Relaxed structures from a DFT study of an O vacancy near the interface of Al2O3 on GaN(0001)

They can include metastable forms and reference structures, such as a clean host or a free molecule. Learned potentials proposed many of the starting structures, and made any amorphous part.

A periodic cell (Al52Ga75H4N75O78, charge +2), relaxed in HSE06:
284
Lattice="11.4785 0 0 -0.4415 11.47 0 -0.3313 -0.3754 23.6772" pbc="T T T"
N 7.878 5.485 0.039
N 0.814 10.082 0.041
N 8.756 2.436 0.105
N 2.546 3.994 0.098
N 10.974 4.777 0.099
N 6.552 0.161 0.243
N 0.352 1.682 0.197
N 4.769 6.253 0.178
N 6.977 8.539 0.162
N 3.92 9.35 0.21
N 1.698 7.059 0.264
N 10.064 7.827 0.279
N 9.174 10.881 0.27
Ga 5.176 1.478 0.682
Ga 2.171 2.186 0.71
Ga 7.373 3.728 0.665
Ga 8.315 0.718 0.849
Ga 10.488 3.01 0.757
Ga 4.327 4.462 0.757
Ga 1.231 5.24 0.795
Ga 9.597 5.996 0.783
Ga 6.573 6.738 0.779
Ga 3.493 7.56 0.829
Ga 0.353 8.355 0.836
Ga 5.685 9.819 0.838
Ga 2.559 10.621 0.752
Ga 10.979 11.335 0.795
Ga 8.703 9.075 0.876
N 5.18 1.459 2.675
N 2.107 2.217 2.685
N 10.494 2.991 2.718
N 7.39 3.745 2.674
N 4.303 4.509 2.723
N 1.22 5.285 2.745
N 9.607 6.038 2.745
N 6.525 6.806 2.741
N 2.534 10.64 2.72
N 10.947 11.391 2.743
N 8.283 0.705 2.781
N 3.431 7.582 2.768
N 0.346 8.355 2.775
N 8.719 9.11 2.807
N 5.643 9.873 2.777
Ga 3.426 0.953 3.346
Ga 5.634 3.235 3.329
Ga 7.836 5.518 3.349
Ga 6.502 0.205 3.37
Ga 0.341 1.717 3.351
Ga 8.718 2.502 3.359
Ga 2.539 3.998 3.351
Ga 10.93 4.772 3.37
Ga 4.757 6.295 3.358
Ga 1.662 7.069 3.39
Ga 10.052 7.825 3.386
Ga 6.953 8.589 3.406
Ga 3.86 9.379 3.376
Ga 0.787 10.136 3.405
Ga 9.173 10.902 3.397
N 6.491 0.225 5.333
N 3.399 0.971 5.319
N 0.314 1.729 5.322
N 8.708 2.507 5.327
N 5.614 3.264 5.299
N 2.51 4.027 5.322
N 10.91 4.792 5.332
N 7.821 5.56 5.311
N 4.732 6.338 5.321
N 1.633 7.098 5.349
N 3.836 9.406 5.34
N 10.039 7.856 5.351
N 6.942 8.634 5.36
N 0.756 10.153 5.362
N 9.158 10.923 5.357
Ga 5.157 1.493 5.947
Ga 2.072 2.24 5.948
Ga 7.377 3.782 5.932
Ga 4.287 4.547 5.906
Ga 9.581 6.072 5.948
Ga 6.505 6.841 5.941
Ga 3.402 7.617 5.946
Ga 11.358 -0.044 5.994
Ga 8.261 0.723 5.962
Ga 10.474 3.009 5.954
Ga 1.187 5.315 5.956
Ga 0.314 8.376 5.997
Ga 8.719 9.139 5.976
Ga 5.604 9.914 5.959
Ga 2.509 10.672 5.989
N 8.245 0.73 7.939
N 5.123 1.521 7.919
N 2.042 2.253 7.921
N 10.46 3.022 7.928
N 7.362 3.805 7.893
N 4.264 4.584 7.863
N 1.156 5.347 7.933
N 9.559 6.095 7.907
N 6.499 6.884 7.901
N 3.378 7.654 7.91
N 8.723 9.164 7.944
N 5.58 9.947 7.924
N 11.348 -0.034 7.979
N 0.3 8.405 7.981
N 2.469 10.694 7.972
Ga 6.458 0.266 8.549
Ga 8.68 2.527 8.519
Ga 5.586 3.317 8.482
Ga 2.497 4.052 8.456
Ga 10.852 4.822 8.541
Ga 7.801 5.59 8.53
Ga 4.719 6.379 8.457
Ga 6.937 8.69 8.507
Ga 3.367 1.002 8.574
Ga 0.285 1.746 8.583
Ga 1.629 7.134 8.56
Ga 10.014 7.855 8.583
Ga 3.815 9.437 8.554
Ga 9.142 10.946 8.6
Ga 0.724 10.171 8.664
N 5.554 3.378 10.443
N 2.484 4.059 10.396
N 4.718 6.422 10.398
N 6.402 0.335 10.525
N 8.656 2.552 10.467
N 10.808 4.833 10.522
N 7.76 5.604 10.503
N 10.011 7.83 10.55
N 6.949 8.763 10.454
N 3.79 9.484 10.522
N 3.324 1.028 10.579
N 0.253 1.747 10.595
N 1.639 7.139 10.561
N 9.152 10.979 10.596
N 0.701 10.164 10.765
Ga 4.224 4.672 10.946
Ga 1.151 5.316 10.953
Ga 6.467 6.951 10.995
Ga 5.08 1.638 11.095
Ga 2 2.331 11.103
Ga 10.392 3.041 11.103
Ga 7.326 3.815 11.053
Ga 3.43 7.682 11.088
Ga 8.734 9.179 11.127
Ga 5.586 9.995 11.078
Ga 8.198 0.779 11.15
Ga 9.479 6.083 11.255
Ga 0.265 8.313 11.263
Ga 2.494 10.72 11.257
Ga 11.305 0.007 11.354
H 8.177 0.812 12.69
O 3.944 4.8 12.828
O 1.03 5.134 12.777
O 6.553 7.375 12.777
O 4.745 2.241 12.922
O 7.312 3.432 12.928
O 3.845 7.645 12.891
O 5.387 10.008 12.93
O 1.853 2.672 12.99
O 10.367 2.998 13.034
O 9.089 8.961 12.97
O 8.987 6.127 13.127
O 0.177 7.953 13.19
O 2.572 10.922 13.236
O -0.027 0.027 13.523
Al 3.386 3.244 13.58
Al 8.103 7.627 13.608
Al 0.429 3.703 13.755
Al 5.343 8.334 13.822
Al 8.751 2.822 13.897
Al 3.844 6.217 13.907
Al 0.757 6.439 13.912
Al 5.869 3.169 13.953
Al 4.201 10.751 14.004
Al 10.475 8.956 14.294
Al 1.15 11.167 14.361
O 8.645 1.185 14.692
O -0.384 5.325 14.705
O 2.312 6.287 14.783
Al 10.21 0.354 14.942
Al 9.306 5.679 14.944
O 6.996 8.484 14.851
O 5.276 0.581 15.033
O 4.405 3.726 14.981
O 5.09 6.792 14.969
O 4.311 9.354 15.048
O 9.058 3.917 15.186
O 9.654 7.551 15.158
O 0.59 9.659 15.203
O 6.839 2.783 15.328
O 9.429 10.142 15.26
O 1.014 3.407 15.409
O 2.075 0.783 15.62
Al 7.017 0.979 15.6
O 7.509 5.782 15.631
Al 7.982 9.468 15.979
Al 6.498 7.171 16.117
O 10.805 1.271 16.339
Al 7.601 4.089 16.392
Al -0.06 4.729 16.426
O 7.068 10.869 16.425
Al 1.037 1.932 16.578
Al 2.33 6.427 16.57
Al 4.59 0.843 16.713
Al 4.049 9.071 16.74
Al 4.428 3.972 16.758
O 2.491 8.189 16.811
O 9.741 5.635 16.931
Al 0.966 9.192 16.898
O 0.715 6.168 16.986
Al 9.667 7.418 17.132
O 7.987 8.098 17.094
O 6.232 1.314 17.255
O 3.841 2.364 17.274
O 5.31 7.924 17.326
O 6.027 4.418 17.411
O 3.316 5.214 17.374
O 10.804 8.789 17.422
O 4.002 10.702 17.481
O -0.041 3.354 17.564
Al 9.912 2.255 17.744
O 8.659 3.55 17.764
Al 7.273 0.192 18.019
O 8.808 0.899 18.304
O 1.604 1.463 18.309
O 1.586 9.862 18.469
Al 9.173 5.102 18.686
Al 3.303 2.299 19.019
O 9.78 7.081 18.974
Al 5.1 7.608 19.068
Al 10.338 9.237 19.111
O 6.001 10.723 19.245
Al 1.581 -0.044 19.269
O 2.167 3.694 19.34
Al 5.947 4.575 19.252
O 8.73 9.999 19.336
O -0.575 10.945 19.289
O 10.597 2.052 19.443
Al 0.359 3.325 19.406
Al 2.971 5.293 19.403
O 4.691 5.948 19.424
O 1.744 6.623 19.446
O 3.782 8.778 19.362
Al 4.172 10.609 19.414
O 10.769 4.825 19.544
Al 9.906 0.415 19.627
O 3.502 0.561 19.616
Al 1.972 8.421 19.645
O 4.827 3.229 19.676
O 7.624 5.08 19.678
Al -0.132 6.571 19.79
O 6.519 8.018 19.941
Al 7.174 9.585 19.881
O 0.157 8.438 20.064
O 1.63 -0.307 21.142
O 9.277 0.572 21.33
O 6.753 2.062 21.325
O 0.575 3.496 21.332
O 3.078 5.096 21.322
O 4.031 10.568 21.34
O 3.425 2.252 21.543
O 5.848 4.749 21.502
O 10.837 6.285 21.548
O 2.077 8.64 21.459
Al 5.262 2.91 21.559
O 8.996 3.805 21.592
Al 7.654 5.088 21.642
O 7.285 9.686 21.636
Al 3.215 0.424 21.691
O 8.059 6.878 21.716
O 4.848 7.609 21.744
O 10.073 9.238 21.729
Al 0.509 9.565 21.774
Al 8.363 2.098 21.894
Al 2.263 3.605 21.891
Al 10.652 4.473 21.861
Al 6.659 8.014 21.91
Al 4.51 5.86 21.995
Al 3.69 8.966 22.044
Al 9.674 7.489 22.125
Al 8.792 10.442 22.129
H 6.251 -0.247 22.901
H 0.014 1.3 22.855
H 1.358 6.711 22.923
N 5.275 2.856 23.648
N 3.114 0.501 23.66

A periodic cell (Al52Ga75H4N75O78, charge +2), relaxed in HSE06:
284
Lattice="11.4785 0 0 -0.4415 11.47 0 -0.3313 -0.3754 23.6772" pbc="T T T"
N 7.861 5.489 0.043
N 0.804 10.087 0.033
N 8.743 2.445 0.119
N 2.54 3.995 0.115
N 10.959 4.787 0.111
N 6.544 0.164 0.24
N 0.341 1.685 0.2
N 4.756 6.253 0.175
N 6.964 8.541 0.167
N 3.91 9.354 0.199
N 1.689 7.06 0.261
N 10.05 7.835 0.299
N 9.161 10.875 0.304
Ga 5.167 1.479 0.682
Ga 2.16 2.185 0.717
Ga 7.36 3.731 0.675
Ga 2.549 10.62 0.749
Ga 10.478 3.014 0.762
Ga 4.324 4.461 0.768
Ga 1.222 5.242 0.801
Ga 9.581 6.001 0.793
Ga 6.559 6.74 0.784
Ga 3.484 7.562 0.823
Ga 0.347 8.358 0.835
Ga 5.673 9.823 0.835
Ga 10.973 11.336 0.802
Ga 8.304 0.724 0.858
Ga 8.686 9.073 0.897
N 5.178 1.453 2.672
N 2.104 2.208 2.686
N 10.493 2.983 2.718
N 7.387 3.738 2.678
N 4.302 4.5 2.728
N 1.218 5.275 2.747
N 9.603 6.027 2.748
N 6.521 6.797 2.741
N 2.533 10.632 2.713
N 10.947 11.384 2.745
N 8.279 0.7 2.785
N 3.431 7.572 2.76
N 0.346 8.345 2.771
N 8.713 9.099 2.818
N 5.64 9.866 2.771
Ga 3.426 0.945 3.342
Ga 5.633 3.226 3.334
Ga 6.499 0.197 3.369
Ga 0.339 1.709 3.352
Ga 8.718 2.496 3.362
Ga 2.538 3.988 3.354
Ga 10.929 4.761 3.374
Ga 7.833 5.509 3.353
Ga 4.753 6.285 3.359
Ga 1.663 7.058 3.385
Ga 10.051 7.813 3.383
Ga 6.946 8.579 3.405
Ga 3.86 9.369 3.368
Ga 0.787 10.125 3.401
Ga 9.17 10.894 3.395
N 6.494 0.208 5.327
N 3.407 0.958 5.309
N 0.32 1.713 5.317
N 8.716 2.492 5.326
N 5.621 3.247 5.302
N 2.517 4.006 5.321
N 10.916 4.77 5.332
N 7.826 5.539 5.311
N 4.736 6.317 5.319
N 1.643 7.072 5.338
N 10.043 7.831 5.34
N 3.845 9.385 5.326
N 9.162 10.905 5.349
N 6.942 8.613 5.353
N 0.766 10.132 5.351
Ga 5.164 1.475 5.947
Ga 2.078 2.219 5.947
Ga 7.386 3.762 5.937
Ga 4.292 4.527 5.91
Ga 9.587 6.048 5.947
Ga 6.511 6.819 5.938
Ga 3.408 7.599 5.937
Ga 11.366 -0.063 5.98
Ga 8.266 0.707 5.952
Ga 10.482 2.987 5.96
Ga 1.194 5.291 5.954
Ga 0.322 8.348 5.975
Ga 8.723 9.115 5.959
Ga 5.611 9.896 5.95
Ga 2.524 10.655 5.967
N 8.256 0.708 7.919
N 5.14 1.499 7.917
N 2.054 2.223 7.919
N 10.477 2.987 7.934
N 7.38 3.777 7.897
N 4.274 4.556 7.869
N 1.17 5.31 7.928
N 9.57 6.058 7.904
N 6.511 6.851 7.892
N 3.392 7.63 7.898
N 0.314 8.358 7.942
N 8.728 9.126 7.917
N 5.596 9.923 7.911
N 2.504 10.674 7.935
N -0.113 -0.068 7.951
Ga 4.732 6.357 8.45
Ga 6.478 0.24 8.539
Ga 8.696 2.493 8.526
Ga 5.606 3.293 8.482
Ga 2.506 4.017 8.462
Ga 10.866 4.788 8.545
Ga 7.812 5.562 8.535
Ga 1.644 7.097 8.544
Ga 6.944 8.656 8.491
Ga 3.833 9.413 8.537
Ga 3.383 0.976 8.562
Ga 0.301 1.703 8.586
Ga 10.029 7.824 8.557
Ga 0.762 10.125 8.597
Ga 9.15 10.911 8.555
N 5.582 3.354 10.446
N 2.499 4.013 10.409
N 4.733 6.401 10.389
N 6.941 8.72 10.434
N 6.432 0.307 10.514
N 8.681 2.507 10.479
N 10.827 4.789 10.526
N 7.772 5.571 10.509
N 1.665 7.086 10.537
N 10.027 7.798 10.517
N 3.817 9.458 10.508
N 9.155 10.924 10.517
N 3.351 1.005 10.578
N 0.276 1.667 10.611
N 0.785 10.085 10.598
Ga 4.245 4.652 10.921
Ga 1.167 5.278 10.963
Ga 6.477 6.92 11.009
Ga 5.113 1.607 11.076
Ga 2.01 2.284 11.122
Ga 10.424 2.986 11.107
Ga 7.357 3.777 11.068
Ga 3.442 7.658 11.074
Ga 8.725 9.139 11.069
Ga 5.604 9.971 11.066
Ga -0.139 -0.163 11.244
Ga 8.239 0.723 11.157
Ga 9.498 6.06 11.249
Ga 0.296 8.283 11.2
Ga 2.514 10.694 11.208
H 8.223 0.698 12.701
O 3.969 4.835 12.801
O 1.046 5.119 12.792
O 6.528 7.359 12.793
O 4.789 2.215 12.913
O 7.364 3.368 12.948
O 3.833 7.669 12.886
O 8.987 8.95 12.902
O 5.375 10.025 12.917
O 1.901 2.675 13.041
O 10.418 2.998 13.042
O 8.972 6.115 13.106
O 0.169 7.926 13.107
O -0.37 10.707 13.061
O 2.58 11.017 13.303
Al 3.461 3.279 13.511
Al 8.088 7.622 13.617
Al 0.456 3.699 13.78
Al 5.335 8.362 13.816
Al 8.833 2.838 13.927
Al 3.857 6.241 13.897
Al 0.763 6.462 13.892
Al 5.929 3.082 13.976
Al 10.462 9.109 14.034
Al 4.233 10.796 14.015
Al 0.98 10.989 14.175
O 8.784 1.223 14.732
O -0.381 5.399 14.719
O 2.321 6.274 14.775
O 6.98 8.546 14.846
O 4.45 3.709 14.947
Al 9.313 5.735 14.912
O 5.075 6.835 14.985
O 5.4 0.584 15.075
O 9.591 7.639 15.079
O 4.312 9.392 15.053
O 0.654 0.768 15.18
O 9.08 3.971 15.205
O 0.733 9.567 15.202
O 9.519 10.206 15.221
Al 10.311 0.442 15.341
O 6.894 2.788 15.375
O 0.867 3.416 15.489
O 7.506 5.835 15.61
Al 7.189 1.005 15.657
Al 8.073 9.483 15.924
Al 6.503 7.229 16.112
Al 7.611 4.16 16.391
Al -0.121 4.79 16.457
O 7.292 10.933 16.517
Al 2.343 6.398 16.559
Al 0.657 2 16.653
Al 4.452 3.963 16.722
Al 4.062 9.069 16.738
Al 4.821 0.84 16.785
O 10.434 1.351 16.816
O 2.543 8.143 16.849
O 9.731 5.713 16.923
Al 0.988 9.107 16.88
O 0.72 6.207 17
Al 9.666 7.481 17.076
O 7.995 8.142 17.078
O 3.927 2.309 17.205
O 6.398 1.325 17.315
O 5.332 7.951 17.342
O 6.021 4.451 17.396
O 3.301 5.157 17.359
O 10.798 8.823 17.408
O 4.035 10.715 17.477
O -0.122 3.454 17.673
O 8.592 3.712 17.845
Al 7.382 0.181 18.132
O 1.63 1.362 18.056
Al 9.751 2.411 18.06
O 1.589 9.84 18.441
O 8.669 1.108 18.737
Al 9.122 5.275 18.723
Al 3.3 2.291 18.921
O 9.752 7.135 18.972
Al 5.097 7.618 19.077
Al 10.321 9.273 19.09
Al 1.589 -0.043 19.192
Al 5.93 4.594 19.24
O 2.148 3.646 19.308
O 8.708 10.048 19.301
O 5.986 10.698 19.258
O -0.578 10.975 19.283
Al 2.962 5.268 19.4
O 4.667 5.958 19.408
O 3.779 8.788 19.378
Al 4.162 10.616 19.424
Al 0.336 3.456 19.483
O 1.728 6.611 19.469
O 3.462 0.58 19.569
O 10.683 2.106 19.607
O 4.801 3.237 19.637
O 10.701 4.901 19.602
Al 1.971 8.419 19.639
O 7.576 5.164 19.712
Al 9.958 0.467 19.75
Al -0.151 6.625 19.82
Al 7.178 9.574 19.889
O 6.519 8.011 19.955
O 0.146 8.469 20.048
O 1.621 -0.293 21.111
O 6.742 2.068 21.337
O 3.081 5.084 21.307
O 4.002 10.594 21.33
O 9.324 0.583 21.435
O 0.592 3.622 21.356
O 5.822 4.743 21.505
O 2.063 8.648 21.452
O 3.426 2.258 21.561
Al 5.248 2.912 21.561
O 8.978 3.828 21.602
O 10.834 6.342 21.58
O 7.29 9.689 21.642
Al 3.185 0.44 21.7
Al 7.627 5.102 21.657
O 8.051 6.891 21.738
O 4.835 7.615 21.743
O 10.06 9.256 21.727
Al 0.501 9.584 21.762
Al 8.352 2.112 21.913
Al 2.273 3.616 21.922
Al 10.626 4.528 21.886
Al 6.647 8.019 21.921
Al 4.497 5.864 21.996
Al 3.676 8.978 22.033
Al 9.654 7.519 22.151
Al 8.783 10.443 22.173
H 6.248 -0.237 22.898
H -0.007 1.294 22.858
H 1.342 6.71 22.92
N 3.1 0.502 23.662
N 5.266 2.858 23.655

A periodic cell (Al52Ga75H4N75O78, charge +1, net moment 1 μB), relaxed in HSE06:
284
Lattice="11.4785 0 0 -0.4415 11.47 0 -0.3313 -0.3754 23.6772" pbc="T T T"
N 7.861 5.5 0.045
N 0.798 10.092 0.035
N 8.742 2.454 0.118
N 2.535 4.003 0.101
N 10.955 4.793 0.108
N 6.542 0.173 0.241
N 0.339 1.69 0.199
N 4.751 6.265 0.169
N 6.962 8.553 0.158
N 3.906 9.364 0.194
N 1.686 7.066 0.259
N 10.046 7.839 0.3
N 9.157 10.885 0.299
Ga 5.163 1.486 0.678
Ga 2.16 2.193 0.712
Ga 7.359 3.741 0.672
Ga 2.546 10.628 0.747
Ga 10.478 3.019 0.762
Ga 4.319 4.472 0.76
Ga 1.219 5.246 0.797
Ga 9.58 6.005 0.795
Ga 6.557 6.749 0.775
Ga 3.482 7.571 0.821
Ga 0.344 8.362 0.835
Ga 5.67 9.83 0.831
Ga 10.97 11.341 0.802
Ga 8.303 0.733 0.858
Ga 8.684 9.081 0.893
N 5.183 1.451 2.67
N 2.112 2.208 2.682
N 10.501 2.982 2.72
N 7.394 3.737 2.677
N 4.308 4.499 2.722
N 1.226 5.272 2.744
N 6.527 6.796 2.736
N 2.539 10.632 2.712
N 10.953 11.383 2.746
N 8.286 0.7 2.786
N 9.611 6.024 2.751
N 3.436 7.572 2.76
N 0.353 8.342 2.772
N 8.719 9.099 2.816
N 5.645 9.864 2.768
Ga 3.431 0.945 3.346
Ga 5.64 3.224 3.333
Ga 6.505 0.195 3.369
Ga 0.35 1.708 3.356
Ga 8.726 2.495 3.365
Ga 2.546 3.986 3.357
Ga 10.94 4.759 3.38
Ga 7.839 5.508 3.354
Ga 4.761 6.283 3.358
Ga 1.67 7.053 3.39
Ga 10.057 7.811 3.385
Ga 6.952 8.577 3.405
Ga 3.866 9.367 3.371
Ga 0.795 10.123 3.403
Ga 9.178 10.893 3.397
N 6.509 0.195 5.324
N 3.42 0.949 5.312
N 0.343 1.706 5.321
N 8.735 2.483 5.327
N 5.637 3.235 5.299
N 2.534 3.996 5.322
N 10.938 4.762 5.337
N 7.843 5.53 5.31
N 4.751 6.305 5.315
N 1.659 7.057 5.343
N 10.058 7.822 5.339
N 3.86 9.373 5.328
N 9.179 10.895 5.35
N 6.957 8.603 5.351
N 0.782 10.121 5.352
Ga 7.401 3.752 5.941
Ga 4.309 4.514 5.918
Ga 6.524 6.809 5.941
Ga 3.425 7.585 5.946
Ga 11.384 -0.07 5.986
Ga 8.28 0.695 5.954
Ga 5.18 1.462 5.95
Ga 2.099 2.215 5.967
Ga 10.503 2.978 5.968
Ga 1.218 5.275 5.977
Ga 9.606 6.038 5.952
Ga 0.338 8.336 5.98
Ga 8.738 9.104 5.963
Ga 5.625 9.884 5.959
Ga 2.541 10.644 5.976
N 8.275 0.687 7.916
N 5.163 1.471 7.912
N 2.089 2.218 7.94
N 10.51 2.972 7.935
N 7.405 3.759 7.897
N 4.306 4.531 7.869
N 9.601 6.04 7.905
N 6.53 6.833 7.889
N 3.416 7.602 7.901
N 0.338 8.337 7.942
N 8.751 9.107 7.918
N 5.616 9.902 7.917
N 2.528 10.653 7.939
N -0.086 -0.077 7.952
N 1.209 5.282 7.954
Ga 8.728 2.472 8.52
Ga 5.629 3.259 8.492
Ga 2.562 4.003 8.524
Ga 7.837 5.55 8.534
Ga 4.756 6.325 8.47
Ga 6.965 8.634 8.502
Ga 3.853 9.384 8.549
Ga 6.499 0.219 8.555
Ga 3.411 0.956 8.583
Ga 0.336 1.692 8.608
Ga 10.896 4.772 8.563
Ga 1.669 7.078 8.561
Ga 10.054 7.807 8.567
Ga 0.783 10.105 8.602
Ga 9.176 10.894 8.556
N 5.627 3.284 10.435
N 4.762 6.354 10.395
N 6.967 8.69 10.439
N 6.46 0.27 10.527
N 8.73 2.477 10.461
N 2.592 4.007 10.49
N 10.866 4.774 10.543
N 7.804 5.559 10.496
N 1.687 7.062 10.547
N 10.055 7.78 10.524
N 3.835 9.408 10.515
N 9.187 10.902 10.508
N 3.382 0.97 10.58
N 0.328 1.66 10.62
N 0.802 10.057 10.588
Ga 7.4 3.753 11.023
Ga 4.368 4.597 11.045
Ga 1.212 5.252 10.983
Ga 6.496 6.886 11.038
Ga 5.137 1.565 11.132
Ga 10.46 2.963 11.118
Ga 3.473 7.603 11.097
Ga 8.751 9.121 11.073
Ga 5.623 9.934 11.074
Ga -0.107 -0.177 11.242
Ga 8.271 0.701 11.154
Ga 2.077 2.271 11.181
Ga 0.323 8.262 11.223
Ga 2.53 10.657 11.208
Ga 9.52 6.047 11.264
H 8.299 0.671 12.695
O 1.146 5.064 12.813
O 6.55 7.376 12.806
O 7.358 3.409 12.862
O 4.799 4.832 12.884
O 3.85 7.506 12.905
O 9.013 8.948 12.903
O 5.329 9.967 12.91
O 4.768 2.104 12.965
O 10.417 3.01 13.045
O -0.345 10.685 13.046
O 1.889 2.543 13.079
O 8.981 6.131 13.11
O 0.208 7.894 13.126
O 2.557 10.984 13.243
Al 8.098 7.642 13.639
Al 5.729 3.469 13.739
Al 0.507 3.646 13.779
Al 5.302 8.31 13.824
Al 8.774 2.899 13.87
Al 3.994 6.053 13.936
Al 0.838 6.423 13.897
Al 10.481 9.123 14.047
Al 4.197 10.759 14.005
Al 3.338 2.322 14.077
Al 0.964 11.044 14.195
O 8.681 1.313 14.724
O -0.363 5.389 14.701
O 2.402 6.212 14.769
O 6.961 8.576 14.849
Al 9.333 5.746 14.911
O 4.164 3.687 14.963
O 5.094 6.823 15.048
O 4.265 9.352 15.036
O 5.369 0.528 15.056
O 9.607 7.652 15.08
O 0.525 0.791 15.156
O 6.681 2.951 15.213
O 9.017 3.996 15.177
O 0.71 9.605 15.209
O 9.466 10.242 15.197
Al 10.194 0.491 15.336
O 0.864 3.397 15.502
Al 7.046 1.147 15.552
O 7.522 5.896 15.63
Al 8.006 9.568 15.917
Al 6.511 7.276 16.133
Al 7.518 4.185 16.316
Al -0.105 4.801 16.444
Al 2.365 6.41 16.537
O 7.226 11.027 16.469
Al 4.698 0.863 16.715
Al 0.599 1.986 16.654
Al 4.374 3.961 16.713
Al 4.045 9.087 16.73
O 10.357 1.371 16.824
O 9.751 5.743 16.912
O 2.529 8.158 16.851
Al 0.978 9.126 16.881
O 0.738 6.225 16.961
Al 9.65 7.52 17.037
O 7.99 8.216 17.072
O 6.298 1.422 17.227
O 3.877 2.338 17.278
O 5.955 4.485 17.367
O 3.273 5.182 17.418
O 5.327 7.997 17.361
O 10.791 8.844 17.409
O 3.999 10.735 17.469
O -0.163 3.471 17.665
O 8.525 3.749 17.79
Al 9.675 2.444 18.047
Al 7.279 0.281 18.056
O 1.555 1.363 18.065
O 1.569 9.854 18.451
O 8.585 1.137 18.731
Al 9.098 5.297 18.678
Al 3.306 2.322 18.983
O 9.73 7.164 18.959
Al 5.08 7.648 19.086
Al 10.292 9.281 19.087
Al 1.548 -0.028 19.192
Al 5.91 4.62 19.201
O 5.947 10.766 19.224
O 2.123 3.657 19.336
O 8.694 10.076 19.33
O -0.612 10.989 19.289
Al 2.936 5.294 19.381
O 4.657 5.987 19.43
O 3.754 8.806 19.387
Al 4.125 10.638 19.402
Al 0.296 3.454 19.467
O 1.693 6.629 19.471
O 3.425 0.596 19.582
O 10.608 2.128 19.592
O 10.668 4.916 19.59
Al 1.944 8.434 19.64
Al 9.897 0.47 19.715
O 4.808 3.263 19.665
O 7.554 5.185 19.695
Al -0.183 6.639 19.813
Al 7.136 9.654 19.879
O 6.501 8.075 19.953
O 0.119 8.486 20.058
O 1.595 -0.282 21.119
O 6.732 2.078 21.35
O 0.561 3.62 21.349
O 3.061 5.108 21.304
O 3.987 10.609 21.322
O 9.305 0.599 21.426
O 3.41 2.274 21.548
O 5.816 4.763 21.529
O 2.045 8.659 21.455
Al 5.247 2.937 21.565
O 8.957 3.845 21.601
Al 7.613 5.122 21.644
O 10.812 6.35 21.577
O 7.256 9.736 21.641
Al 3.168 0.451 21.687
O 8.033 6.913 21.73
O 4.826 7.635 21.741
O 10.04 9.264 21.742
Al 0.48 9.593 21.759
Al 8.346 2.124 21.908
Al 2.251 3.633 21.899
Al 10.607 4.537 21.879
Al 6.636 8.052 21.903
Al 4.486 5.883 21.983
Al 3.662 8.994 22.023
Al 9.638 7.529 22.152
Al 8.768 10.46 22.164
H 6.25 -0.229 22.899
H -0.009 1.298 22.858
H 1.341 6.717 22.919
N 3.096 0.51 23.656
N 5.262 2.866 23.657
